Relaxed structures from a DFT study of these cases:
- HfCl4 adsorbed on a full inhibitor layer of pyridine (bound by pyridine → C5H4N* + ½ H2; 4.7 per nm²), less one molecule per cell, on bare W(110)
- the reaction [C5H4N]* + HfCl4 → Cl* + [C5H4N]HfCl3* at a full inhibitor layer of pyridine (bound by pyridine → C5H4N* + ½ H2; 4.7 per nm²) on bare W(110)
- the reaction HfCl4 → HfCl3* + Cl* at a full inhibitor layer of pyridine (bound by pyridine → C5H4N* + ½ H2; 4.7 per nm²), less one molecule per cell, on bare W(110)
- HfCl4 adsorbed on a full inhibitor layer of pyridine (bound by pyridine → C5H4N* + ½ H2; 4.7 per nm²) on bare W(110)
- the reaction HfCl4 → HfCl3* + Cl* at a full inhibitor layer of pyridine (bound by pyridine → C5H4N* + ½ H2; 4.7 per nm²) on bare W(110)

They can include metastable forms and reference structures, such as a clean host or a free molecule. Learned potentials proposed many of the starting structures, and made any amorphous part.

A slab (C35Cl4H28HfN7W84), relaxed in r2SCAN+rVV10 with the first 42 atoms held:
159
Lattice="12.9382 0 0 -5.9863 11.47 0 0 0 30" pbc="T T F"
W 3.862 0.273 6
W 11.586 0.819 6
W 6.373 1.365 6
W 1.159 1.912 6
W 8.883 2.458 6
W 3.669 3.004 6
W -1.545 3.55 6
W 6.179 4.096 6
W 0.965 4.643 6
W 8.69 5.189 6
W 3.476 5.735 6
W -1.738 6.281 6
W 5.986 6.827 6
W 0.772 7.374 6
W 8.497 7.92 6
W 3.283 8.466 6
W -1.931 9.012 6
W 5.793 9.558 6
W 0.579 10.104 6
W -4.635 10.651 6
W 3.09 11.197 6
W 0 0 8.235
W 7.724 0.546 8.235
W 2.51 1.092 8.235
W 10.235 1.639 8.235
W 5.021 2.185 8.235
W -0.193 2.731 8.235
W 7.531 3.277 8.235
W 2.317 3.823 8.235
W 10.042 4.37 8.235
W 4.828 4.916 8.235
W -0.386 5.462 8.235
W 7.338 6.008 8.235
W 2.124 6.554 8.235
W -3.09 7.101 8.235
W 4.635 7.647 8.235
W -0.579 8.193 8.235
W 7.145 8.739 8.235
W 1.931 9.285 8.235
W -3.283 9.832 8.235
W 4.441 10.378 8.235
W -0.772 10.924 8.235
W 3.678 3.019 10.415
W 8.717 5.188 10.444
W 3.856 0.263 10.467
W 11.584 0.817 10.492
W 6.358 1.365 10.458
W 1.158 1.908 10.459
W 8.863 2.451 10.472
W -1.55 3.534 10.494
W 6.193 4.106 10.488
W 0.958 4.644 10.476
W 3.485 5.732 10.49
W -1.725 6.288 10.49
W 5.995 6.835 10.491
W 0.789 7.388 10.452
W 8.505 7.925 10.47
W 3.275 8.46 10.465
W -1.924 9.007 10.465
W 5.802 9.547 10.454
W 0.576 10.109 10.504
W -4.651 10.628 10.463
W 3.103 11.182 10.457
W 2.464 1.116 12.552
W 5.027 2.222 12.606
W 7.565 3.235 12.638
W 10.024 4.297 12.638
W -0.361 5.506 12.593
W 7.38 6.005 12.639
W 4.431 10.348 12.611
W 12.889 0.003 12.69
W 7.791 0.509 12.701
W 10.205 1.595 12.739
W -0.172 2.702 12.741
W 2.339 3.773 12.66
W 4.835 4.879 12.692
W 2.072 6.572 12.687
W -3.11 7.082 12.692
W 4.672 7.604 12.663
W -0.63 8.257 12.734
W 7.125 8.719 12.736
W 1.866 9.216 12.687
W -3.345 9.909 12.717
W -0.897 10.935 12.689
C 6.697 1.593 14.233
N 5.411 0.936 14.303
C -0.616 1.295 14.424
C 6.255 5.763 14.44
N 3.371 10.051 14.438
N 5.046 6.472 14.495
C 2.127 10.687 14.458
Cl -1.227 4.324 14.573
N 10.9 1.219 14.71
C 2.237 4.499 14.657
N 1.753 5.783 14.671
C -1.496 7.827 14.7
C -4.146 9.636 14.733
N -2.656 7.107 14.773
N 7.61 8.952 14.826
H 3.614 0.804 15.339
C 4.634 1.154 15.433
H 1.28 1.492 15.376
H 4.88 9.096 15.44
C 0.225 1.311 15.549
C 7.21 2.132 15.459
H 8.234 2.487 15.455
H 7.634 4.6 15.588
C 6.719 5.172 15.643
C 3.885 9.488 15.565
C 4.375 6.555 15.686
H 3.454 7.104 15.654
H 1.032 7.39 15.718
C 1.407 10.59 15.682
H 0.408 10.991 15.724
C 1.363 6.37 15.816
C 10.47 0.808 15.881
H 2.892 2.892 15.904
C 2.421 3.863 15.893
H 8.807 6.194 15.864
C -3.206 6.745 15.931
C -0.976 8.283 15.919
H -0.12 8.939 15.9
C -3.562 10.06 15.937
H -2.594 10.532 15.908
H 9.4 0.66 15.979
H 6.205 7.999 15.998
C 7.069 8.642 16.011
C 5.133 1.693 16.577
C 6.483 2.132 16.614
C 6.087 5.354 16.845
C 3.223 9.469 16.761
C 1.937 10.026 16.817
C -0.235 1.065 16.852
C 4.87 6.058 16.857
C 11.327 0.529 16.994
C 1.421 5.721 17.03
C 1.993 4.448 17.068
C -2.626 7.06 17.147
C -1.503 7.873 17.133
C 7.6 9.081 17.207
C -4.163 9.821 17.162
H 4.491 1.782 17.444
Cl 9.646 3.83 17.426
H 6.926 2.482 17.538
H 0.513 0.789 17.594
H 3.7 9.036 17.631
H 5.142 11.102 17.574
H 1.366 10.012 17.739
H 6.507 4.951 17.759
H 4.307 6.209 17.769
H 1.058 6.211 17.925
H 2.101 3.927 18.011
H -3.073 6.708 18.066
H -1.045 8.197 18.063
H 7.123 8.81 18.14
H -3.687 10.158 18.077
Hf 11.259 2.343 18.233
Cl 0.017 3.338 19.55
Cl 10.129 1.211 19.947

A slab (C30Cl4H24HfN6W84), relaxed in r2SCAN+rVV10 with the first 42 atoms held:
149
Lattice="12.9382 0 0 -5.9863 11.47 0 0 0 27.5" pbc="T T F"
W 3.862 0.273 6
W 11.586 0.819 6
W 6.373 1.365 6
W 1.159 1.912 6
W 8.883 2.458 6
W 3.669 3.004 6
W -1.545 3.55 6
W 6.179 4.096 6
W 0.965 4.643 6
W 8.69 5.189 6
W 3.476 5.735 6
W -1.738 6.281 6
W 5.986 6.827 6
W 0.772 7.374 6
W 8.497 7.92 6
W 3.283 8.466 6
W -1.931 9.012 6
W 5.793 9.558 6
W 0.579 10.104 6
W -4.635 10.651 6
W 3.09 11.197 6
W 0 0 8.235
W 7.724 0.546 8.235
W 2.51 1.092 8.235
W 10.235 1.639 8.235
W 5.021 2.185 8.235
W -0.193 2.731 8.235
W 7.531 3.277 8.235
W 2.317 3.823 8.235
W 10.042 4.37 8.235
W 4.828 4.916 8.235
W -0.386 5.462 8.235
W 7.338 6.008 8.235
W 2.124 6.554 8.235
W -3.09 7.101 8.235
W 4.635 7.647 8.235
W -0.579 8.193 8.235
W 7.145 8.739 8.235
W 1.931 9.285 8.235
W -3.283 9.832 8.235
W 4.441 10.378 8.235
W -0.772 10.924 8.235
W 8.475 7.921 10.448
W 0.554 10.11 10.447
W 3.874 0.276 10.466
W 11.594 0.829 10.487
W 6.378 1.365 10.484
W 1.164 1.915 10.468
W 8.884 2.46 10.472
W 3.684 2.997 10.458
W -1.553 3.549 10.483
W 6.2 4.088 10.456
W 0.966 4.641 10.453
W 8.7 5.196 10.492
W 3.476 5.734 10.497
W -1.728 6.272 10.469
W 5.982 6.817 10.485
W 0.748 7.388 10.455
W 3.272 8.458 10.496
W -1.944 9.01 10.487
W 5.758 9.561 10.463
W -4.626 10.662 10.486
W 3.091 11.194 10.475
W 7.741 0.559 12.615
W 5.011 2.247 12.645
W -0.353 5.497 12.627
W 7.149 8.781 12.601
W 1.91 9.277 12.637
W -0.78 10.915 12.642
W 2.512 1.078 12.711
W 10.243 1.64 12.72
W -0.162 2.727 12.683
W 7.525 3.292 12.667
W 2.348 3.852 12.704
W 10.045 4.325 12.667
W 4.851 4.958 12.69
W 7.366 5.976 12.67
W 2.12 6.546 12.68
W -3.102 7.156 12.672
W -0.562 8.204 12.655
W -3.253 9.839 12.662
W 4.481 10.406 12.65
W 6.942 11.444 12.704
W 4.67 7.67 12.759
C 6.767 1.863 14.249
C -1.596 6.704 14.237
N 5.843 0.758 14.286
N 8.324 6.95 14.345
C 8.499 8.383 14.255
C 0.746 1.204 14.403
N -1.935 5.308 14.36
C 4.332 6.064 14.508
N 4.285 9.11 14.469
C 2.966 9.57 14.455
C 0.895 3.679 14.627
N 3.024 6.532 14.588
N 0.077 2.507 14.744
C 2.94 2.326 14.823
C 2.321 3.63 14.848
C 2.155 1.127 14.852
H 0.422 4.56 15.054
Cl 10.281 1.262 15.19
H 3.936 2.295 15.257
H -0.897 8.43 15.34
H 2.511 0.3 15.449
C -1.111 7.364 15.412
H -4.065 10.137 15.435
C 5.378 0.316 15.52
C 7.192 2.38 15.519
H 7.964 3.142 15.501
H 2.765 4.375 15.489
H 6.069 8.875 15.525
C -4.108 9.058 15.466
H -1.307 10.958 15.463
C -1.897 4.733 15.614
H 8.25 5.269 15.558
C 8.432 6.336 15.575
C 5.033 9.18 15.62
H 10.618 3.736 15.666
H 6.052 5.508 15.656
C 5.028 5.85 15.717
C 2.43 10.07 15.671
H 1.421 10.46 15.658
C 2.461 6.805 15.79
H 1.464 7.221 15.754
Hf -0.511 1.568 16.577
C -0.961 6.711 16.604
C 5.759 0.869 16.699
C 6.708 1.924 16.707
C -1.399 5.371 16.712
C 8.717 7.013 16.717
C -3.99 8.407 16.663
C 4.483 9.574 16.806
C 3.149 10.025 16.835
C 4.412 6.014 16.941
C 3.105 6.518 16.971
H -0.586 7.235 17.476
Cl -5.613 11.087 17.548
H 5.346 0.479 17.621
H 7.071 2.332 17.642
H -3.79 8.964 17.568
Cl 0.995 3.013 17.694
H -1.397 4.851 17.66
H 8.77 6.472 17.652
H 5.089 9.56 17.7
H 2.715 10.373 17.766
H 4.941 5.79 17.86
H 2.593 6.696 17.908
Cl 10.723 2.069 18.189

A slab (C30Cl4H24HfN6W84), relaxed in r2SCAN+rVV10 with the first 42 atoms held:
149
Lattice="12.9382 0 0 -5.9863 11.47 0 0 0 27.5" pbc="T T F"
W 3.862 0.273 6
W 11.586 0.819 6
W 6.373 1.365 6
W 1.159 1.912 6
W 8.883 2.458 6
W 3.669 3.004 6
W -1.545 3.55 6
W 6.179 4.096 6
W 0.965 4.643 6
W 8.69 5.189 6
W 3.476 5.735 6
W -1.738 6.281 6
W 5.986 6.827 6
W 0.772 7.374 6
W 8.497 7.92 6
W 3.283 8.466 6
W -1.931 9.012 6
W 5.793 9.558 6
W 0.579 10.104 6
W -4.635 10.651 6
W 3.09 11.197 6
W 0 0 8.235
W 7.724 0.546 8.235
W 2.51 1.092 8.235
W 10.235 1.639 8.235
W 5.021 2.185 8.235
W -0.193 2.731 8.235
W 7.531 3.277 8.235
W 2.317 3.823 8.235
W 10.042 4.37 8.235
W 4.828 4.916 8.235
W -0.386 5.462 8.235
W 7.338 6.008 8.235
W 2.124 6.554 8.235
W -3.09 7.101 8.235
W 4.635 7.647 8.235
W -0.579 8.193 8.235
W 7.145 8.739 8.235
W 1.931 9.285 8.235
W -3.283 9.832 8.235
W 4.441 10.378 8.235
W -0.772 10.924 8.235
W 8.476 7.92 10.447
W 0.554 10.11 10.447
W 3.875 0.276 10.465
W 11.593 0.829 10.486
W 6.377 1.366 10.484
W 1.163 1.915 10.467
W 8.884 2.46 10.473
W 3.684 2.998 10.458
W -1.553 3.548 10.483
W 6.2 4.088 10.457
W 0.966 4.642 10.452
W 8.7 5.195 10.492
W 3.476 5.733 10.496
W -1.728 6.272 10.47
W 5.982 6.817 10.485
W 0.748 7.389 10.455
W 3.272 8.458 10.496
W -1.944 9.01 10.487
W 5.757 9.563 10.458
W -4.626 10.662 10.485
W 3.09 11.195 10.475
W 7.741 0.559 12.617
W 5.011 2.248 12.643
W -0.354 5.497 12.628
W 7.151 8.778 12.596
W 1.91 9.277 12.64
W 4.482 10.405 12.65
W -0.777 10.914 12.64
W 2.513 1.077 12.708
W 10.243 1.638 12.722
W -0.162 2.727 12.682
W 7.527 3.289 12.67
W 2.347 3.853 12.703
W 10.047 4.323 12.668
W 4.852 4.958 12.689
W 7.367 5.972 12.673
W 2.122 6.548 12.677
W -3.105 7.157 12.673
W -0.562 8.204 12.656
W -3.252 9.841 12.661
W 6.944 11.444 12.703
W 4.675 7.666 12.757
C -1.6 6.708 14.236
N 5.851 0.753 14.285
C 6.765 1.866 14.251
C 8.473 8.369 14.256
C 0.752 1.2 14.4
N -1.93 5.307 14.359
N 8.323 6.937 14.354
C 4.331 6.068 14.508
N 4.29 9.111 14.47
C 2.97 9.566 14.458
C 0.901 3.675 14.628
N 3.023 6.531 14.587
N 0.082 2.502 14.743
C 2.161 1.123 14.849
C 2.947 2.322 14.813
C 2.327 3.626 14.847
H 0.429 4.554 15.057
Cl 10.284 1.259 15.197
H 3.944 2.29 15.245
H -0.917 8.439 15.34
H 2.517 0.296 15.447
C -1.118 7.37 15.41
H -4.095 10.137 15.418
C 5.387 0.306 15.518
C 7.184 2.383 15.522
H 7.949 3.153 15.507
H 2.77 4.367 15.491
H 6.07 8.865 15.527
C -4.124 9.058 15.457
H -1.293 10.944 15.457
C -1.884 4.733 15.613
H 8.272 5.262 15.579
C 8.444 6.331 15.586
C 5.035 9.169 15.623
H 10.633 3.735 15.667
H 6.045 5.494 15.659
C 5.019 5.834 15.718
C 2.432 10.056 15.676
H 1.422 10.445 15.664
C 2.452 6.791 15.788
H 1.457 7.211 15.752
Hf -0.502 1.568 16.578
C -0.958 6.717 16.601
C 5.759 0.862 16.698
C 6.701 1.923 16.71
C -1.386 5.374 16.709
C 8.725 7.021 16.722
C -3.994 8.416 16.657
C 4.483 9.552 16.811
C 3.149 10.003 16.841
C 4.391 5.971 16.939
C 3.085 6.479 16.968
H -0.585 7.244 17.472
Cl -5.618 11.081 17.545
H 5.346 0.467 17.618
H 7.056 2.335 17.646
H -3.795 8.98 17.559
Cl 1.016 3.006 17.69
H -1.378 4.854 17.658
H 8.78 6.49 17.663
H 5.087 9.529 17.706
H 2.712 10.342 17.774
H 4.905 5.716 17.858
H 2.565 6.638 17.904
Cl 10.738 2.063 18.195

A slab (C30H24N6W84), relaxed in r2SCAN+rVV10 with the first 42 atoms held:
144
Lattice="12.9382 0 0 -5.9863 11.47 0 0 0 25" pbc="T T F"
W 3.862 0.273 6
W 11.586 0.819 6
W 6.373 1.365 6
W 1.159 1.912 6
W 8.883 2.458 6
W 3.669 3.004 6
W -1.545 3.55 6
W 6.179 4.096 6
W 0.965 4.643 6
W 8.69 5.189 6
W 3.476 5.735 6
W -1.738 6.281 6
W 5.986 6.827 6
W 0.772 7.374 6
W 8.497 7.92 6
W 3.283 8.466 6
W -1.931 9.012 6
W 5.793 9.558 6
W 0.579 10.104 6
W -4.635 10.651 6
W 3.09 11.197 6
W 0 0 8.235
W 7.724 0.546 8.235
W 2.51 1.092 8.235
W 10.235 1.639 8.235
W 5.021 2.185 8.235
W -0.193 2.731 8.235
W 7.531 3.277 8.235
W 2.317 3.823 8.235
W 10.042 4.37 8.235
W 4.828 4.916 8.235
W -0.386 5.462 8.235
W 7.338 6.008 8.235
W 2.124 6.554 8.235
W -3.09 7.101 8.235
W 4.635 7.647 8.235
W -0.579 8.193 8.235
W 7.145 8.739 8.235
W 1.931 9.285 8.235
W -3.283 9.832 8.235
W 4.441 10.378 8.235
W -0.772 10.924 8.235
W 6.205 4.081 10.441
W 5.806 9.552 10.439
W 3.856 0.275 10.488
W 11.579 0.809 10.488
W 6.368 1.355 10.488
W 1.163 1.904 10.479
W 8.872 2.448 10.473
W 3.682 3.029 10.466
W -1.545 3.545 10.483
W 0.985 4.624 10.457
W 8.691 5.193 10.475
W 3.474 5.739 10.477
W -1.741 6.283 10.473
W 5.994 6.825 10.473
W 0.772 7.382 10.481
W 8.505 7.938 10.46
W 3.286 8.469 10.473
W -1.909 9.011 10.473
W 0.577 10.109 10.491
W -4.628 10.626 10.451
W 3.102 11.186 10.463
W 2.492 1.109 12.59
W 5.03 2.195 12.647
W -0.385 5.46 12.617
W 7.279 5.989 12.605
W -3.105 7.128 12.649
W 4.642 7.676 12.616
W 6.917 11.46 12.644
W 7.81 0.534 12.706
W 10.249 1.674 12.688
W -0.191 2.795 12.685
W 7.515 3.287 12.659
W 2.284 3.807 12.673
W 9.963 4.389 12.666
W 4.831 4.933 12.68
W 2.139 6.577 12.679
W -0.595 8.219 12.676
W 7.109 8.708 12.696
W 1.878 9.267 12.697
W -3.278 9.861 12.738
W 4.451 10.378 12.675
W -0.846 10.905 12.704
C -1.383 6.469 14.238
N 5.483 0.869 14.341
C 6.746 1.584 14.272
N -2.668 5.79 14.328
C -0.278 1.147 14.432
N 2.404 5.257 14.441
N 11.508 1.958 14.451
C 3.759 4.929 14.502
C 2.364 10.335 14.547
C -4.006 9.396 14.725
N 3.732 10.549 14.676
N 7.621 8.98 14.763
H 3.769 0.459 15.447
H 0.547 5.269 15.384
C -0.946 7.172 15.42
H 0.024 7.663 15.384
C 4.73 0.955 15.505
C 7.196 2.218 15.483
H 8.185 2.662 15.471
H 10.35 3.351 15.48
C 1.604 5.114 15.55
H 8.636 5.258 15.503
C 9.577 5.8 15.528
H 1.404 0.496 15.604
C 0.511 1.112 15.621
C 11.212 2.703 15.574
H 0.516 10.225 15.622
C 1.585 10.378 15.718
H 5.361 4.396 15.832
C 4.304 4.624 15.779
H 5.939 8.433 15.816
C 6.961 8.786 15.91
C 4.293 10.784 15.875
H 5.364 10.939 15.882
C -3.366 9.591 15.963
H -2.317 9.861 15.966
C 5.186 1.556 16.633
C 6.466 2.181 16.636
C -2.879 6.403 16.645
C -1.649 7.117 16.589
C -1.012 2.598 16.729
C 0.133 1.768 16.761
C 2.126 4.831 16.777
C 3.517 4.618 16.899
C 2.16 10.611 16.955
C 3.539 10.821 17.03
C 7.552 9.029 17.137
C -4.054 9.442 17.156
H 4.558 1.56 17.514
H 6.857 2.621 17.546
H -1.264 7.605 17.477
H -1.322 3.174 17.592
H 1.465 4.771 17.632
H 9.479 6.361 17.558
H 0.724 1.683 17.667
H 1.546 10.643 17.848
H 3.952 4.409 17.871
H 6.984 8.884 18.047
H 4.031 11.019 17.974
H -3.55 9.62 18.101

A slab (C30Cl4H24HfN6W84), relaxed in r2SCAN+rVV10 with the first 42 atoms held:
149
Lattice="12.9382 0 0 -5.9863 11.47 0 0 0 27.5" pbc="T T F"
W 3.862 0.273 6
W 11.586 0.819 6
W 6.373 1.365 6
W 1.159 1.912 6
W 8.883 2.458 6
W 3.669 3.004 6
W -1.545 3.55 6
W 6.179 4.096 6
W 0.965 4.643 6
W 8.69 5.189 6
W 3.476 5.735 6
W -1.738 6.281 6
W 5.986 6.827 6
W 0.772 7.374 6
W 8.497 7.92 6
W 3.283 8.466 6
W -1.931 9.012 6
W 5.793 9.558 6
W 0.579 10.104 6
W -4.635 10.651 6
W 3.09 11.197 6
W 0 0 8.235
W 7.724 0.546 8.235
W 2.51 1.092 8.235
W 10.235 1.639 8.235
W 5.021 2.185 8.235
W -0.193 2.731 8.235
W 7.531 3.277 8.235
W 2.317 3.823 8.235
W 10.042 4.37 8.235
W 4.828 4.916 8.235
W -0.386 5.462 8.235
W 7.338 6.008 8.235
W 2.124 6.554 8.235
W -3.09 7.101 8.235
W 4.635 7.647 8.235
W -0.579 8.193 8.235
W 7.145 8.739 8.235
W 1.931 9.285 8.235
W -3.283 9.832 8.235
W 4.441 10.378 8.235
W -0.772 10.924 8.235
W 0.961 4.642 10.441
W 3.292 8.472 10.446
W -4.618 10.63 10.445
W 3.856 0.282 10.504
W 11.568 0.807 10.473
W 6.38 1.342 10.457
W 1.15 1.901 10.485
W 8.864 2.465 10.465
W 3.66 3.006 10.465
W -1.545 3.557 10.504
W 6.178 4.083 10.483
W 8.704 5.194 10.467
W 3.487 5.731 10.465
W -1.731 6.291 10.518
W 5.996 6.833 10.476
W 0.772 7.369 10.489
W 8.506 7.93 10.468
W -1.915 9.015 10.468
W 5.806 9.56 10.452
W 0.564 10.109 10.458
W 3.111 11.189 10.452
W -0.215 2.706 12.639
W 2.307 3.804 12.617
W 7.286 5.999 12.591
W 2.153 6.586 12.625
W 1.893 9.323 12.632
W 12.906 0.015 12.665
W 7.803 0.545 12.66
W 2.467 1.095 12.68
W 10.236 1.648 12.692
W 5.094 2.192 12.693
W 7.535 3.265 12.651
W 9.974 4.356 12.674
W 4.804 4.856 12.656
W -0.399 5.42 12.739
W -3.089 7.129 12.658
W 4.629 7.676 12.65
W -0.576 8.238 12.743
W 7.14 8.785 12.69
W -3.276 9.867 12.742
W 4.46 10.366 12.697
W -0.829 10.922 12.687
C 6.762 1.554 14.289
N 2.834 2.548 14.343
C 4.059 3.304 14.304
N 5.557 0.757 14.363
N -2.92 5.934 14.43
C -1.708 5.237 14.477
Cl 5.666 6.349 14.493
C 2.334 10.252 14.543
C 12.368 0.818 14.57
N 11.224 1.613 14.62
C -3.994 9.318 14.739
N 3.734 10.361 14.723
Cl 1.474 5.505 14.774
N 7.621 8.929 14.781
Hf 1.727 8 15.102
H 1.156 2.06 15.427
H 8.265 6.524 15.382
Cl -0.677 7.997 15.353
H 3.952 0.122 15.522
C 7.205 2.155 15.514
C 2.099 2.557 15.508
H 8.084 2.786 15.463
C 9.219 6.041 15.541
C 4.892 0.652 15.577
C 4.493 3.845 15.557
H 5.487 4.255 15.6
H 0.487 10.356 15.671
C 0.054 0.502 15.807
C 10.765 2.069 15.809
H 9.887 2.692 15.755
H -0.407 4.167 15.824
C -1.32 4.742 15.752
C 1.564 10.327 15.759
H -5.032 11.373 15.776
H 5.923 8.453 15.86
C 6.967 8.726 15.934
C 4.263 10.504 15.929
C -3.35 9.45 15.984
H -2.31 9.731 16.003
H 5.338 10.509 15.963
C 5.389 1.158 16.731
C 6.588 1.926 16.706
C 2.495 3.149 16.662
C 3.746 3.803 16.697
C 9.65 5.653 16.775
Cl 3.331 7.432 16.807
C -2.039 5.013 16.887
C -0.444 0.945 17.014
C 11.356 1.757 17.011
C 2.148 10.599 17.002
C 3.519 10.657 17.098
C 7.586 8.853 17.165
C -4.008 9.216 17.182
H 1.842 3.096 17.526
H 4.834 1.015 17.649
H 6.984 2.354 17.62
H 4.127 4.237 17.613
H 9.025 5.844 17.638
H 0.037 0.658 17.943
H 10.915 2.128 17.927
H -1.671 4.69 17.854
H 1.512 10.723 17.872
H 4.033 10.794 18.039
H 7.018 8.676 18.069
H -3.475 9.322 18.121
